Relaxed surfaces of BeTcTi2 (P4/mmm)

Miller indices refer to the conventional cell with roughly a = 3.1 Å, c = 5.8 Å. A slab's termination, or an adsorbate's site, needn't be the most stable one. Unless it was free, the lattice is the bulk crystal's, which may come from another functional.

A (001) slab (3 Be, 3 Tc and 6 Ti atoms), relaxed in r2SCAN with the first 6 atoms held:
12
Lattice="3.1094 0 0 0 3.1094 0 0 0 30.5569" pbc="T T F"
Ti 1.555 1.555 11.688
Be 0 0 13.109
Ti 1.555 1.555 14.53
Tc 0 0 15.989
Ti 1.555 1.555 17.448
Be 0 0 18.869
Be 0 0 7.503
Ti 1.555 1.555 8.766
Tc 0 0 10.224
Ti 1.555 1.555 20.27
Tc 0 0 21.803
Ti 1.555 1.555 23.152

A (102) slab (7 Be, 7 Tc and 14 Ti atoms), relaxed in r2SCAN:
28
Lattice="3.1094 0 0 0 8.476 0 0 0 27.4042" pbc="T T F"
Ti 1.555 3.919 7.423
Ti 1.555 8.354 7.392
Tc 0 2.018 7.465
Be 0 6.197 7.536
Tc 0 8.119 9.425
Be 0 3.865 9.471
Ti 1.555 5.942 9.468
Ti 1.555 1.8 9.555
Be 0 1.608 11.612
Ti 1.555 3.726 11.58
Tc 0 5.86 11.582
Ti 1.555 7.991 11.598
Ti 1.555 1.455 13.685
Tc 0 3.589 13.702
Ti 1.555 5.723 13.719
Be 0 7.827 13.702
Tc 0 1.317 15.822
Ti 1.555 3.452 15.824
Be 0 5.569 15.792
Ti 1.555 7.662 15.806
Ti 1.555 5.377 17.849
Ti 1.555 1.235 17.936
Be 0 3.313 17.933
Tc 0 7.535 17.979
Be 0 0.98 19.868
Tc 0 5.159 19.94
Ti 1.555 3.258 19.981
Ti 1.555 7.3 20.012

A (110) slab (7 Be, 7 Tc and 14 Ti atoms), relaxed in r2SCAN:
28
Lattice="4.3973 0 0 0 5.7593 0 0 0 27.8919" pbc="T T F"
Ti 2.199 1.471 7.414
Tc 0 2.88 7.419
Ti 2.199 4.289 7.414
Be 0 0 7.457
Be 2.199 0 9.563
Ti 0 1.42 9.568
Tc 2.199 2.88 9.551
Ti 0 4.339 9.568
Tc 0 2.88 11.748
Be 0 0 11.757
Ti 2.199 1.407 11.761
Ti 2.199 4.352 11.761
Be 2.199 0 13.946
Ti 0 1.417 13.946
Tc 2.199 2.88 13.946
Ti 0 4.343 13.946
Be 0 0 16.135
Ti 2.199 1.407 16.13
Tc 0 2.88 16.144
Ti 2.199 4.352 16.13
Be 2.199 0 18.329
Ti 0 1.42 18.324
Tc 2.199 2.88 18.341
Ti 0 4.339 18.324
Be 0 0 20.435
Ti 2.199 1.471 20.478
Tc 0 2.88 20.473
Ti 2.199 4.289 20.478

A (103) slab (14 Be, 14 Tc and 28 Ti atoms), relaxed in r2SCAN:
56
Lattice="3.1094 0 0 0 21.9256 0 0 0 26.1345" pbc="T T F"
Be 0 0.004 7.618
Ti 1.555 13.205 7.835
Ti 1.555 2.124 7.852
Tc 0 4.201 8.31
Tc 0 15.182 8.329
Ti 1.555 6.061 8.611
Ti 1.555 17.07 8.643
Be 0 19.324 9.038
Be 0 8.211 9.142
Ti 1.555 10.371 9.31
Ti 1.555 21.271 9.393
Tc 0 12.468 9.733
Tc 0 1.526 9.8
Ti 1.555 3.604 10.344
Ti 1.555 14.551 10.34
Be 0 5.632 10.632
Be 0 16.576 10.645
Ti 1.555 7.662 10.998
Ti 1.555 18.637 10.986
Tc 0 9.789 11.311
Tc 0 20.771 11.395
Ti 1.555 11.893 11.826
Ti 1.555 0.97 11.861
Be 0 3.01 12.327
Be 0 13.947 12.308
Ti 1.555 5.091 12.692
Ti 1.555 16.045 12.684
Tc 0 7.184 13.067
Tc 0 18.147 13.067
Ti 1.555 9.278 13.443
Ti 1.555 20.249 13.451
Be 0 0.421 13.826
Be 0 11.358 13.808
Ti 1.555 2.476 14.308
Ti 1.555 13.398 14.274
Tc 0 15.523 14.739
Tc 0 4.58 14.823
Ti 1.555 6.707 15.136
Ti 1.555 17.656 15.148
Be 0 8.736 15.503
Be 0 19.718 15.489
Ti 1.555 10.765 15.79
Ti 1.555 21.743 15.794
Tc 0 12.843 16.335
Tc 0 1.9 16.402
Ti 1.555 15.023 16.741
Ti 1.555 3.997 16.825
Be 0 6.158 16.992
Be 0 16.97 17.096
Ti 1.555 8.307 17.523
Ti 1.555 19.224 17.491
Tc 0 10.167 17.825
Tc 0 21.112 17.805
Ti 1.555 1.163 18.299
Ti 1.555 12.245 18.283
Be 0 14.365 18.516
